Relaxed crystal structures

Cs2PtH6 (Fm-3m), relaxed in r2SCAN+rVV10:
{"group": "Fm-3m", "cell": {"a": 8.866}, "sites": [["Cs", "8c", 0.25, 0.25, 0.25], ["Pt", "4a", 0, 0, 0], ["H", "24e", 0.1852, 0, 0]]}

Cs2PtCl6 (Fm-3m), relaxed in r2SCAN+rVV10:
{"group": "Fm-3m", "cell": {"a": 10.137}, "sites": [["Cs", "8c", 0.25, 0.25, 0.25], ["Pt", "4a", 0, 0, 0], ["Cl", "24e", 0.2307, 0, 0]]}

Cs2NiH6 (Fm-3m), relaxed in r2SCAN+rVV10:
{"group": "Fm-3m", "cell": {"a": 8.68}, "sites": [["Cs", "8c", 0.25, 0.25, 0.25], ["Ni", "4a", 0, 0, 0], ["H", "24e", 0.1728, 0, 0]]}

Cs2NiH6 (P-3m1), relaxed in r2SCAN+rVV10:
{"group": "P-3m1", "cell": {"a": 5.821, "c": 5.009}, "sites": [["Cs", "2d", "1/3", "2/3", 0.6968], ["Ni", "1a", 0, 0, 0], ["H", "6i", 0.1219, -0.1219, 0.1722]]}

Cs2CeCl6 (P-3m1), relaxed in r2SCAN+rVV10:
{"group": "P-3m1", "cell": {"a": 7.43, "c": 5.968}, "sites": [["Cs", "2d", "1/3", "2/3", 0.7366], ["Ce", "1a", 0, 0, 0], ["Cl", "6i", 0.1696, -0.1696, 0.2431]]}

Cs2CeCl6 (Fm-3m), relaxed in r2SCAN+rVV10:
{"group": "Fm-3m", "cell": {"a": 10.5}, "sites": [["Cs", "8c", 0.25, 0.25, 0.25], ["Ce", "4a", 0, 0, 0], ["Cl", "24e", 0.2493, 0, 0]]}
